Relaxed structures: amorphous Si0.7La0.3O1.35N0.34 on 4H-SiC

The learned potential PET-MAD made the insulator by melting and quenching. DFT then relaxed each cell, the stacks only partly.

A periodic stack with two interfaces, and hydrogen caps where the channel is cut (C120H24La12N16O62Si148), relaxed in r2SCAN:
382
Lattice="9.2284 5.328 0 -9.2284 5.328 0 0 0 46.9607" pbc="T T T"
Si -9.223 5.325 0.032
Si 1.523 7.969 0.049
Si 1.503 2.742 0.072
Si 3.08 5.345 0.076
Si 0.011 5.351 0.066
Si -1.538 7.974 0.074
C -3.068 1.788 0.566
C 3.044 1.787 0.569
C -1.501 4.404 0.626
C -4.652 4.464 0.564
C 7.674 4.453 0.568
C -3.09 7.089 0.596
C 3.076 7.125 0.624
C 1.526 9.755 0.619
C 0.011 1.763 0.654
C 1.539 4.484 0.693
C 4.62 4.461 0.681
C -0.008 7.107 0.713
Si -3.075 1.776 2.481
Si 0 1.772 2.533
Si 3.073 1.775 2.494
Si -4.627 4.446 2.481
Si -1.53 4.429 2.518
Si 1.539 4.45 2.55
Si 4.621 4.445 2.526
Si 7.682 4.446 2.497
Si -3.082 7.101 2.499
Si 3.079 7.109 2.511
Si 1.541 9.764 2.519
Si 0 7.101 2.557
C -1.538 0.888 3.142
C 1.538 0.888 3.142
C -6.152 3.552 3.142
C -3.076 3.552 3.142
C 0 3.552 3.142
C 3.076 3.552 3.142
C 6.152 3.552 3.142
C -4.614 6.216 3.142
C -1.538 6.216 3.142
C 1.538 6.216 3.142
C 4.614 6.216 3.142
C 0 8.88 3.142
Si -1.538 0.888 5.036
Si 1.538 0.888 5.036
Si -6.152 3.552 5.036
Si -3.076 3.552 5.036
Si 0 3.552 5.036
Si 3.076 3.552 5.036
Si 6.152 3.552 5.036
Si -4.614 6.216 5.036
Si -1.538 6.216 5.036
Si 1.538 6.216 5.036
Si 4.614 6.216 5.036
Si 0 8.88 5.036
C -3.076 1.776 5.666
C 0 1.776 5.666
C 3.076 1.776 5.666
C -7.69 4.44 5.666
C -4.614 4.44 5.666
C -1.538 4.44 5.666
C 1.538 4.44 5.666
C 4.614 4.44 5.666
C 7.69 4.44 5.666
C -3.076 7.104 5.666
C 0 7.104 5.666
C 3.076 7.104 5.666
Si -3.076 1.776 7.554
Si 0 1.776 7.554
Si 3.076 1.776 7.554
Si -7.69 4.44 7.554
Si -4.614 4.44 7.554
Si -1.538 4.44 7.554
Si 1.538 4.44 7.554
Si 4.614 4.44 7.554
Si 7.69 4.44 7.554
Si -3.076 7.104 7.554
Si 0 7.104 7.554
Si 3.076 7.104 7.554
C 0 0 8.178
C -4.614 2.664 8.178
C -1.538 2.664 8.178
C 1.538 2.664 8.178
C 4.614 2.664 8.178
C -6.152 5.328 8.178
C -3.076 5.328 8.178
C 0 5.328 8.178
C 3.076 5.328 8.178
C 6.152 5.328 8.178
C -1.538 7.992 8.178
C 1.538 7.992 8.178
Si 0 0 10.071
Si -4.614 2.664 10.071
Si -1.538 2.664 10.071
Si 1.538 2.664 10.071
Si 4.614 2.664 10.071
Si -6.152 5.328 10.071
Si -3.076 5.328 10.071
Si 0 5.328 10.071
Si 3.076 5.328 10.071
Si 6.152 5.328 10.071
Si -1.538 7.992 10.071
Si 1.538 7.992 10.071
C -3.076 1.776 10.702
C 0 1.776 10.702
C 3.076 1.776 10.702
C -7.69 4.44 10.702
C -4.614 4.44 10.702
C -1.538 4.44 10.702
C 1.538 4.44 10.702
C 4.614 4.44 10.702
C 7.69 4.44 10.702
C -3.076 7.104 10.702
C 0 7.104 10.702
C 3.076 7.104 10.702
H -3.076 1.776 11.772
H 0 1.776 11.772
H 3.076 1.776 11.772
H -7.69 4.44 11.772
H -4.614 4.44 11.772
H -1.538 4.44 11.772
H 1.538 4.44 11.772
H 4.614 4.44 11.772
H 7.69 4.44 11.772
H -3.076 7.104 11.772
H 0 7.104 11.772
H 3.076 7.104 11.772
H -3.076 1.776 15.632
H 0 1.776 15.632
H 3.076 1.776 15.632
H -7.69 4.44 15.632
H -4.614 4.44 15.632
H -1.538 4.44 15.632
H 1.538 4.44 15.632
H 4.614 4.44 15.632
H 7.69 4.44 15.632
H -3.076 7.104 15.632
H 0 7.104 15.632
H 3.076 7.104 15.632
C -3.076 1.776 16.702
C 0 1.776 16.702
C 3.076 1.776 16.702
C -7.69 4.44 16.702
C -4.614 4.44 16.702
C -1.538 4.44 16.702
C 1.538 4.44 16.702
C 4.614 4.44 16.702
C 7.69 4.44 16.702
C -3.076 7.104 16.702
C 0 7.104 16.702
C 3.076 7.104 16.702
Si 0 0 17.333
Si -4.614 2.664 17.333
Si -1.538 2.664 17.333
Si 1.538 2.664 17.333
Si 4.614 2.664 17.333
Si -6.152 5.328 17.333
Si -3.076 5.328 17.333
Si 0 5.328 17.333
Si 3.076 5.328 17.333
Si 6.152 5.328 17.333
Si -1.538 7.992 17.333
Si 1.538 7.992 17.333
C 0 0 19.227
C -4.614 2.664 19.227
C -1.538 2.664 19.227
C 1.538 2.664 19.227
C 4.614 2.664 19.227
C -6.152 5.328 19.227
C -3.076 5.328 19.227
C 0 5.328 19.227
C 3.076 5.328 19.227
C 6.152 5.328 19.227
C -1.538 7.992 19.227
C 1.538 7.992 19.227
Si -3.076 1.776 19.85
Si 0 1.776 19.85
Si 3.076 1.776 19.85
Si -7.69 4.44 19.85
Si -4.614 4.44 19.85
Si -1.538 4.44 19.85
Si 1.538 4.44 19.85
Si 4.614 4.44 19.85
Si 7.69 4.44 19.85
Si -3.076 7.104 19.85
Si 0 7.104 19.85
Si 3.076 7.104 19.85
C -3.076 1.776 21.738
C 0 1.776 21.738
C 3.076 1.776 21.738
C -7.69 4.44 21.738
C -4.614 4.44 21.738
C -1.538 4.44 21.738
C 1.538 4.44 21.738
C 4.614 4.44 21.738
C 7.69 4.44 21.738
C -3.076 7.104 21.738
C 0 7.104 21.738
C 3.076 7.104 21.738
Si -1.538 0.888 22.369
Si 1.538 0.888 22.369
Si -6.152 3.552 22.369
Si -3.076 3.552 22.369
Si 0 3.552 22.369
Si 3.076 3.552 22.369
Si 6.152 3.552 22.369
Si -4.614 6.216 22.369
Si -1.538 6.216 22.369
Si 1.538 6.216 22.369
Si 4.614 6.216 22.369
Si 0 8.88 22.369
C -1.538 0.888 24.262
C 1.538 0.888 24.262
C -6.152 3.552 24.262
C -3.076 3.552 24.262
C 0 3.552 24.262
C 3.076 3.552 24.262
C 6.152 3.552 24.262
C -4.614 6.216 24.262
C -1.538 6.216 24.262
C 1.538 6.216 24.262
C 4.614 6.216 24.262
C 0 8.88 24.262
Si 0.005 1.776 24.845
Si -3.075 1.777 24.915
Si -4.611 4.439 24.905
Si 1.545 4.441 24.86
Si 4.614 4.432 24.91
Si 7.678 4.433 24.899
Si -1.546 4.452 24.894
Si -6.143 7.099 24.886
Si -3.077 7.096 24.949
Si -0.009 7.099 24.895
Si 3.089 7.107 24.889
Si 1.536 9.754 24.851
C 0.033 1.764 26.748
C 1.551 4.434 26.701
C -0.013 7.1 26.747
C -3.048 1.778 26.822
C -4.622 4.428 26.798
C 4.609 4.411 26.81
C 7.654 4.428 26.834
C -1.546 4.455 26.778
C -6.144 7.062 26.767
C 3.122 7.123 26.767
C 1.519 9.725 26.765
C -3.09 7.086 26.875
Si -0.024 10.628 27.091
Si 1.597 2.664 27.349
Si 3.08 5.337 27.331
Si -1.495 2.679 27.354
Si -6.179 5.285 27.39
Si 0.017 5.344 27.352
Si 1.522 7.931 27.358
Si -4.568 2.674 27.465
Si -3.095 5.302 27.475
Si 6.118 5.328 27.509
Si -4.642 7.959 27.453
Si -1.522 7.964 27.62
O -1.138 2.832 28.942
O -6.371 5.131 28.973
O 2.962 5.501 28.98
O 1.544 7.687 28.968
O 4.318 2.551 29.117
O -4.394 2.761 29.138
N 1.587 2.772 29.071
O -3.221 5.111 29.137
N 0.258 5.23 29.071
O 5.924 5.397 29.092
N -1.521 7.964 29.254
Si 0.165 3.588 29.58
Si 1.573 6.201 29.65
Si 2.96 2.654 30.119
Si -3.82 3.945 30.205
Si -6.496 5.03 30.617
La 4.705 5.82 30.912
La -2.885 7.329 30.868
O -6.494 6.648 31.003
O -2.643 3.296 31.158
O 0.015 3.497 31.166
O 3.217 3.829 31.186
N -5.01 4.465 31.24
O 1.856 6.324 31.198
O 1.482 9.602 31.219
O -1.516 5.611 31.646
O 6.476 4.577 31.867
Si -1.398 4.059 31.975
La 0.408 7.831 32.442
O -4.329 7.058 32.929
La 1.424 3.591 33.195
O -0.879 3.599 33.41
Si 6.634 5.067 33.393
O 5.829 6.525 33.384
O -1.814 7.7 33.398
O 1.423 1.338 33.721
La -5.354 5.025 33.676
O 1.078 5.989 33.901
O 8.171 5.352 34.008
Si -3.302 7.701 34.017
O 1.349 9.377 34.009
O 3.419 7.198 34.11
Si -8.637 5.428 34.297
N 5.709 4.038 34.429
O -3.96 3.518 34.672
Si 5.007 7.273 34.654
Si 2.312 6.265 34.864
O 3.049 4.777 35.012
O -3.824 6.838 35.335
Si 4.628 4.626 35.642
O -8.613 5.646 35.966
N 5.203 6.211 36.005
O 1.878 6.901 36.285
O -6.187 6.533 36.486
Si -4.679 7.23 36.697
La 7.59 5.834 36.862
N 4.561 3.573 36.967
O -6.85 4.055 37.144
Si -7.383 5.604 37.12
Si 2.12 7.833 37.581
O -4.014 6.233 37.774
O 1.119 0.757 38.456
O 0.737 7.827 38.522
O -2.3 4.316 38.648
O 3.19 7.202 38.586
N -1.406 9.614 38.584
O -1.663 6.797 38.766
N -2.122 1.53 38.908
La 4.856 5.213 38.894
Si -2.933 5.803 38.855
Si -0.819 8.138 38.996
Si -2.186 3.016 39.612
O 5.126 3.287 40.09
La -0.453 0.458 40.193
N -3.724 5.833 40.36
O -0.729 3.114 40.565
O -3.424 3.129 40.689
O -5.917 4.181 40.689
O 3.511 5.626 40.749
O -0.506 8.086 40.724
La 2.125 7.688 40.768
Si -4.394 4.433 41.072
Si -4.063 7.386 41.084
O -0.59 5.552 41.347
Si -0.046 4.074 41.702
Si -1.165 7.007 41.833
N 1.68 3.867 41.886
N -5.509 7.107 42.019
Si 2.925 5.149 42.165
N -2.725 7.468 42.239
O 7.346 6.085 42.327
Si 2.265 2.35 42.375
O -4.205 4.343 42.69
O 2.207 6.433 42.752
O 4.16 4.594 43.113
O 0.926 9.661 43.079
O -0.622 3.628 43.19
O -0.295 7.25 43.206
N 1.14 1.605 43.412
La -3.252 2.348 43.525
La -1.686 9.61 43.497
La -4.176 6.282 43.99
Si -7.884 5.354 44.204
Si 0.101 2.701 44.34
Si 4.438 4.503 44.738
Si 0.046 7.066 44.76
N 5.934 5.296 45.12
O -6.506 5.37 45.183
O -1.282 2.453 45.254
O -4.609 2.686 45.277
N 4.52 2.896 45.251
O -9.137 5.363 45.318
O 1.218 3.053 45.441
O -2.891 5.103 45.365
O 3.156 5.274 45.412
O 0.048 5.563 45.369
O -1.312 7.848 45.382
O 1.312 7.886 45.364
Si 6.111 5.342 46.85
Si -4.624 2.679 46.873
Si 4.594 2.712 46.934
Si -6.223 5.335 46.897
Si -1.503 2.629 46.956
Si -3.041 5.274 46.951

A periodic stack with two interfaces, and hydrogen caps where the channel is cut (C120H24La12N16O62Si148), relaxed in r2SCAN:
382
Lattice="9.2284 5.328 0 -9.2284 5.328 0 0 0 45.7311" pbc="T T T"
Si 1.524 2.639 0.027
Si -6.134 5.265 0.043
Si 3.047 5.294 0.028
Si 6.13 5.329 0.013
Si 4.63 7.952 0.015
Si -3.117 5.276 0.071
Si 1.538 7.964 0.061
C -1.529 9.75 0.526
C 0.008 1.736 0.585
C -1.564 4.394 0.621
C 1.486 4.432 0.61
C 4.604 4.42 0.629
C -6.158 7.07 0.62
C -3.087 7.099 0.555
C -0.012 7.084 0.628
C 3.077 7.066 0.608
C -4.624 4.392 0.707
C 6.153 7.076 0.664
C 1.55 9.734 0.691
Si -3.076 1.775 2.521
Si 0.002 1.768 2.494
Si -7.687 4.438 2.54
Si -4.616 4.426 2.55
Si -1.542 4.425 2.506
Si 1.522 4.441 2.509
Si 4.614 4.437 2.516
Si -6.152 7.095 2.513
Si -3.079 7.108 2.493
Si -0.004 7.099 2.516
Si 3.081 7.096 2.516
Si -1.533 9.764 2.482
C -1.538 0.888 3.142
C 1.538 0.888 3.142
C -6.152 3.552 3.142
C -3.076 3.552 3.142
C 0 3.552 3.142
C 3.076 3.552 3.142
C 6.152 3.552 3.142
C -4.614 6.216 3.142
C -1.538 6.216 3.142
C 1.538 6.216 3.142
C 4.614 6.216 3.142
C 0 8.88 3.142
Si -1.538 0.888 5.036
Si 1.538 0.888 5.036
Si -6.152 3.552 5.036
Si -3.076 3.552 5.036
Si 0 3.552 5.036
Si 3.076 3.552 5.036
Si 6.152 3.552 5.036
Si -4.614 6.216 5.036
Si -1.538 6.216 5.036
Si 1.538 6.216 5.036
Si 4.614 6.216 5.036
Si 0 8.88 5.036
C -3.076 1.776 5.666
C 0 1.776 5.666
C 3.076 1.776 5.666
C -7.69 4.44 5.666
C -4.614 4.44 5.666
C -1.538 4.44 5.666
C 1.538 4.44 5.666
C 4.614 4.44 5.666
C 7.69 4.44 5.666
C -3.076 7.104 5.666
C 0 7.104 5.666
C 3.076 7.104 5.666
Si -3.076 1.776 7.554
Si 0 1.776 7.554
Si 3.076 1.776 7.554
Si -7.69 4.44 7.554
Si -4.614 4.44 7.554
Si -1.538 4.44 7.554
Si 1.538 4.44 7.554
Si 4.614 4.44 7.554
Si 7.69 4.44 7.554
Si -3.076 7.104 7.554
Si 0 7.104 7.554
Si 3.076 7.104 7.554
C 0 0 8.178
C -4.614 2.664 8.178
C -1.538 2.664 8.178
C 1.538 2.664 8.178
C 4.614 2.664 8.178
C -6.152 5.328 8.178
C -3.076 5.328 8.178
C 0 5.328 8.178
C 3.076 5.328 8.178
C 6.152 5.328 8.178
C -1.538 7.992 8.178
C 1.538 7.992 8.178
Si 0 0 10.071
Si -4.614 2.664 10.071
Si -1.538 2.664 10.071
Si 1.538 2.664 10.071
Si 4.614 2.664 10.071
Si -6.152 5.328 10.071
Si -3.076 5.328 10.071
Si 0 5.328 10.071
Si 3.076 5.328 10.071
Si 6.152 5.328 10.071
Si -1.538 7.992 10.071
Si 1.538 7.992 10.071
C -3.076 1.776 10.702
C 0 1.776 10.702
C 3.076 1.776 10.702
C -7.69 4.44 10.702
C -4.614 4.44 10.702
C -1.538 4.44 10.702
C 1.538 4.44 10.702
C 4.614 4.44 10.702
C 7.69 4.44 10.702
C -3.076 7.104 10.702
C 0 7.104 10.702
C 3.076 7.104 10.702
H -3.076 1.776 11.772
H 0 1.776 11.772
H 3.076 1.776 11.772
H -7.69 4.44 11.772
H -4.614 4.44 11.772
H -1.538 4.44 11.772
H 1.538 4.44 11.772
H 4.614 4.44 11.772
H 7.69 4.44 11.772
H -3.076 7.104 11.772
H 0 7.104 11.772
H 3.076 7.104 11.772
H -3.076 1.776 15.632
H 0 1.776 15.632
H 3.076 1.776 15.632
H -7.69 4.44 15.632
H -4.614 4.44 15.632
H -1.538 4.44 15.632
H 1.538 4.44 15.632
H 4.614 4.44 15.632
H 7.69 4.44 15.632
H -3.076 7.104 15.632
H 0 7.104 15.632
H 3.076 7.104 15.632
C -3.076 1.776 16.702
C 0 1.776 16.702
C 3.076 1.776 16.702
C -7.69 4.44 16.702
C -4.614 4.44 16.702
C -1.538 4.44 16.702
C 1.538 4.44 16.702
C 4.614 4.44 16.702
C 7.69 4.44 16.702
C -3.076 7.104 16.702
C 0 7.104 16.702
C 3.076 7.104 16.702
Si 0 0 17.333
Si -4.614 2.664 17.333
Si -1.538 2.664 17.333
Si 1.538 2.664 17.333
Si 4.614 2.664 17.333
Si -6.152 5.328 17.333
Si -3.076 5.328 17.333
Si 0 5.328 17.333
Si 3.076 5.328 17.333
Si 6.152 5.328 17.333
Si -1.538 7.992 17.333
Si 1.538 7.992 17.333
C 0 0 19.227
C -4.614 2.664 19.227
C -1.538 2.664 19.227
C 1.538 2.664 19.227
C 4.614 2.664 19.227
C -6.152 5.328 19.227
C -3.076 5.328 19.227
C 0 5.328 19.227
C 3.076 5.328 19.227
C 6.152 5.328 19.227
C -1.538 7.992 19.227
C 1.538 7.992 19.227
Si -3.076 1.776 19.85
Si 0 1.776 19.85
Si 3.076 1.776 19.85
Si -7.69 4.44 19.85
Si -4.614 4.44 19.85
Si -1.538 4.44 19.85
Si 1.538 4.44 19.85
Si 4.614 4.44 19.85
Si 7.69 4.44 19.85
Si -3.076 7.104 19.85
Si 0 7.104 19.85
Si 3.076 7.104 19.85
C -3.076 1.776 21.738
C 0 1.776 21.738
C 3.076 1.776 21.738
C -7.69 4.44 21.738
C -4.614 4.44 21.738
C -1.538 4.44 21.738
C 1.538 4.44 21.738
C 4.614 4.44 21.738
C 7.69 4.44 21.738
C -3.076 7.104 21.738
C 0 7.104 21.738
C 3.076 7.104 21.738
Si -1.538 0.888 22.369
Si 1.538 0.888 22.369
Si -6.152 3.552 22.369
Si -3.076 3.552 22.369
Si 0 3.552 22.369
Si 3.076 3.552 22.369
Si 6.152 3.552 22.369
Si -4.614 6.216 22.369
Si -1.538 6.216 22.369
Si 1.538 6.216 22.369
Si 4.614 6.216 22.369
Si 0 8.88 22.369
C -1.538 0.888 24.262
C 1.538 0.888 24.262
C -6.152 3.552 24.262
C -3.076 3.552 24.262
C 0 3.552 24.262
C 3.076 3.552 24.262
C 6.152 3.552 24.262
C -4.614 6.216 24.262
C -1.538 6.216 24.262
C 1.538 6.216 24.262
C 4.614 6.216 24.262
C 0 8.88 24.262
Si 7.691 4.443 24.845
Si -3.085 1.784 24.895
Si 0.004 1.786 24.885
Si 3.089 1.785 24.913
Si -7.684 4.446 24.883
Si -4.609 4.436 24.928
Si -1.537 4.442 24.87
Si 1.537 4.444 24.872
Si 4.606 4.439 24.917
Si -3.078 7.104 24.918
Si -0.004 7.098 24.888
Si 3.083 7.107 24.89
C -1.536 4.446 26.725
C 1.535 4.462 26.729
C 7.696 4.468 26.677
C -3.093 1.802 26.79
C 0.021 1.814 26.785
C 3.116 1.813 26.821
C -7.672 4.475 26.771
C 4.598 4.463 26.847
C -3.064 7.115 26.844
C -0.009 7.105 26.787
C 3.081 7.133 26.764
C -4.597 4.448 26.864
Si 0.01 0.033 27.311
Si 6.163 5.357 27.337
Si 1.522 8.021 27.339
Si -1.547 2.674 27.365
Si 1.575 2.706 27.383
Si -3.03 5.325 27.435
Si -0.011 5.311 27.39
Si -6.135 5.37 27.432
Si 3.028 5.371 27.41
Si -1.52 8.043 27.365
Si 4.661 2.699 27.542
Si 4.598 7.987 27.524
O 9.071 5.339 28.939
O -1.638 2.808 29.006
O 1.68 2.935 29.015
O 6.39 5.316 28.958
O -6.121 5.493 29.037
O 1.554 7.988 28.968
O -1.46 8.354 28.977
N -0.055 5.013 29.136
O -2.759 5.185 29.076
N 2.659 5.515 29.131
O -4.376 8.095 29.172
N 4.332 7.799 29.251
Si 7.746 4.586 29.478
Si -1.513 4.299 29.679
Si 1.462 4.414 29.695
Si 2.749 7.153 29.697
Si -6.016 5.536 30.649
Si -4.38 8.126 30.835
Si -4.786 3.027 30.905
O -4.742 4.612 31.108
O 7.674 4.659 31.064
O -7.396 4.881 31.193
O -5.529 6.99 31.166
O -1.492 4.05 31.291
O 1.51 4.239 31.308
N 2.861 7.75 31.312
N 4.325 4.265 31.53
O -2.861 7.823 31.494
O -3.536 2.465 31.843
N 0.042 7.8 31.869
Si -1.427 8.585 31.966
Si 1.498 8.736 31.995
Si 2.833 4.302 32.28
Si -2.068 3.041 32.469
O -1.368 1.645 32.9
La 5.871 5.481 32.926
O 2.504 5.732 33.103
O 2.775 3.127 33.404
O -1.639 9.395 33.387
O 1.503 9.368 33.498
La -0.448 5.77 33.725
O -2.11 3.959 33.783
La 0.123 0.213 34.42
Si 2.72 6.363 34.609
O 3.672 7.717 34.681
Si 2.662 3.412 35.005
O 1.004 3.737 35.01
O -1.938 6.782 34.964
N 3.487 4.964 35.335
N 1.251 6.72 35.337
O 5.821 3.578 35.433
O 5.957 6.098 35.418
O -0.599 8.873 35.743
O 3.109 2.23 35.939
Si -2.089 8.047 35.927
Si -5.711 3.449 35.993
O -4.63 4.625 35.99
Si 5.067 4.89 36.015
La -2.722 3.014 36.066
Si 0.77 8.084 36.204
O 1.953 9.253 36.156
N -0.365 1.884 36.527
Si 0.243 3.457 36.453
O -0.931 4.562 36.671
O 4.026 7.785 37.211
O 1.456 3.881 37.484
O 4.771 4.772 37.619
N -2.307 7.798 37.582
La -4.837 6.447 37.698
O 0.634 7.647 37.754
La 2.448 6.186 37.977
Si -0.845 1.469 38.198
O -2.269 2.349 38.378
N 8.128 5.133 38.413
Si -1.87 9.012 38.721
O -5.935 4.874 38.78
La -1.034 5.969 38.938
O 3.269 3.172 39.12
Si 1.541 3.342 39.059
Si 4.486 4.317 39.188
N 0.497 2.047 39.284
La -4.442 3.166 39.519
N -3.239 5.481 39.563
O 5.911 3.797 39.717
La 1.13 9.744 39.672
O 1.202 4.786 39.785
O 2.512 7.666 39.816
O 4.005 5.641 39.904
O -1.006 8.286 39.923
O -1.578 4.211 41.212
Si -2.861 5.206 41.175
O 8.846 5.534 41.439
La 2.309 6.306 41.652
La -0.252 2.442 41.844
La 7.183 4.351 41.85
O 6.213 6.727 41.839
O 2.66 3.758 41.923
O -4.208 4.464 41.888
O 0.136 6.804 41.94
O 1.88 9.275 41.901
O -2.396 6.463 42.153
Si -0.993 6.563 43.019
Si 2.958 3.553 43.445
Si 6.176 7.07 43.405
Si 1.7 9.568 43.429
Si -4.564 4.341 43.475
N -1.604 2.403 43.968
N -4.436 2.68 43.984
O -1.416 7.879 43.999
O 1.653 2.751 44.103
O 4.312 2.825 44.056
N -6.073 4.966 44.052
O -8.818 5.109 44.067
O 2.978 5.102 44.106
O -0.386 5.444 44.081
O 6.035 5.503 44.093
O -3.369 5.202 44.196
O 1.56 8.069 44.156
Si -1.541 2.603 45.642
Si 4.573 2.657 45.7
Si -0.087 5.32 45.712
Si -1.522 7.961 45.671
Si 0.068 10.611 45.692
